Relaxed structures: Pm-3m FeNi3(111) on Pmmn TaNi3(001)

2 cells of FeNi3(111) on 2 of TaNi3(001), with [10-1] along [010]; the film is strained by +1.8% and −2.2% in the plane and +0.2% along its normal. The learned potential PET-MAD placed the film on the substrate, for up to three pairs of terminations. DFT then relaxed up to 6 Å on each side of the interface, with the rest of the substrate held and the rest of the film rigid, and the same atoms of each slab alone.

The interface (12 Fe, 72 Ni and 12 Ta atoms), relaxed in r2SCAN+rVV10:
96
Lattice="0 5.0429 0 -8.397 0 0 0 0 38.4" pbc="T T F"
Ni -6.298 1.278 7.29
Ni -2.1 1.278 7.29
Ni -6.297 3.763 7.29
Ni -2.098 3.763 7.29
Ni -4.198 2.52 7.94
Ni 0.001 2.52 7.94
Ta -8.395 0 8.094
Ta -4.196 0 8.094
Ta -6.297 2.522 9.421
Ta -2.099 2.522 9.421
Ni -6.296 0.001 9.603
Ni -2.098 0.001 9.603
Ni -8.396 1.249 10.284
Ni -4.197 1.249 10.284
Ni -8.396 3.792 10.284
Ni -4.197 3.792 10.284
Ni -6.297 1.267 11.715
Ni -2.098 1.267 11.715
Ni -6.298 3.776 11.715
Ni -2.099 3.776 11.715
Ni -4.199 2.521 12.427
Ni 0 2.521 12.427
Ta -4.199 0 12.565
Ta 0 0 12.565
Ta -6.298 2.521 13.917
Ta -2.099 2.521 13.917
Ni -6.298 0 14.055
Ni -2.099 0 14.055
Ni -8.394 1.268 14.762
Ni -4.193 1.268 14.76
Ni -8.394 3.774 14.762
Ni -4.193 3.775 14.76
Ni -6.279 1.269 16.207
Ni -2.079 1.271 16.218
Ni -6.279 3.772 16.208
Ni -2.079 3.771 16.219
Ni -8.373 2.521 16.911
Ni -4.168 2.521 16.898
Ta -8.371 5.042 16.969
Ta -4.167 5.042 16.975
Ta -6.244 2.52 18.464
Ta -2.049 2.52 18.491
Ni -6.246 5.041 18.644
Ni -2.04 5.041 18.68
Ni -8.329 1.244 19.115
Ni -4.158 1.252 19.103
Ni -8.329 3.796 19.115
Ni -4.158 3.788 19.102
Ni -5.75 1.247 20.905
Ni -1.542 1.259 20.898
Ni -5.75 3.791 20.905
Ni -1.542 3.779 20.898
Ni -3.591 2.519 21.049
Fe -7.791 2.519 21.084
Ni -7.807 5.041 21.057
Fe -3.597 5.041 21.055
Fe -5.052 2.519 22.943
Ni -7.123 1.255 23.04
Ni -2.928 1.263 23.029
Ni -0.852 2.519 22.995
Ni -7.123 3.782 23.04
Ni -2.928 3.775 23.029
Ni -5.042 5.04 23.011
Fe -0.845 5.04 22.968
Ni -4.36 1.262 25.023
Ni -0.163 1.256 25.023
Ni -6.455 2.519 25.038
Fe -2.257 2.518 25.043
Ni -4.36 3.775 25.023
Ni -0.163 3.781 25.023
Fe -6.452 5.04 25.046
Ni -2.258 5.04 25.035
Ni -5.803 1.258 27.05
Ni -1.604 1.258 27.05
Fe -7.902 2.518 27.05
Ni -3.703 2.518 27.05
Ni -5.803 3.779 27.05
Ni -1.604 3.779 27.05
Ni -7.902 5.04 27.05
Fe -3.703 5.04 27.05
Ni -7.202 1.258 29.078
Ni -3.004 1.258 29.078
Fe -5.103 2.518 29.078
Ni -0.904 2.518 29.078
Ni -7.202 3.779 29.078
Ni -3.004 3.779 29.078
Ni -5.103 5.04 29.078
Fe -0.904 5.04 29.078
Ni -4.403 1.258 31.107
Ni -0.205 1.258 31.107
Ni -6.502 2.518 31.107
Fe -2.304 2.518 31.107
Ni -4.403 3.779 31.107
Ni -0.205 3.779 31.107
Fe -6.502 5.04 31.107
Ni -2.304 5.04 31.107

The strained slab of Pm-3m FeNi3(111) alone (12 Fe and 36 Ni atoms), relaxed in r2SCAN+rVV10:
48
Lattice="0 5.0429 0 -8.397 0 0 0 0 24" pbc="T T F"
Fe -7.766 2.519 6.942
Fe -3.567 5.04 6.942
Ni -1.461 1.246 6.968
Ni -5.659 1.27 6.968
Ni -3.567 2.519 6.97
Ni -5.659 3.767 6.968
Ni -1.461 3.791 6.968
Ni -7.766 5.04 6.97
Fe -4.973 2.518 8.928
Fe -0.774 5.04 8.928
Ni -7.075 1.261 8.964
Ni -2.877 1.254 8.964
Ni -0.777 2.518 8.962
Ni -7.075 3.776 8.964
Ni -2.877 3.783 8.964
Ni -4.975 5.04 8.962
Ni -4.292 1.259 10.985
Ni -0.094 1.257 10.985
Ni -6.389 2.518 10.986
Fe -2.193 2.518 10.986
Ni -4.292 3.778 10.985
Ni -0.094 3.78 10.985
Fe -6.391 5.04 10.986
Ni -2.191 5.04 10.986
Ni -5.704 1.258 13.014
Ni -1.505 1.258 13.014
Fe -7.803 2.518 13.014
Ni -3.604 2.518 13.014
Ni -5.704 3.779 13.014
Ni -1.505 3.779 13.014
Ni -7.803 5.04 13.014
Fe -3.604 5.04 13.014
Ni -7.103 1.258 15.042
Ni -2.905 1.258 15.042
Fe -5.004 2.518 15.042
Ni -0.805 2.518 15.042
Ni -7.103 3.779 15.042
Ni -2.905 3.779 15.042
Ni -5.004 5.04 15.042
Fe -0.805 5.04 15.042
Ni -4.304 1.258 17.071
Ni -0.106 1.258 17.071
Ni -6.403 2.518 17.071
Fe -2.205 2.518 17.071
Ni -4.304 3.779 17.071
Ni -0.106 3.779 17.071
Fe -6.403 5.04 17.071
Ni -2.205 5.04 17.071
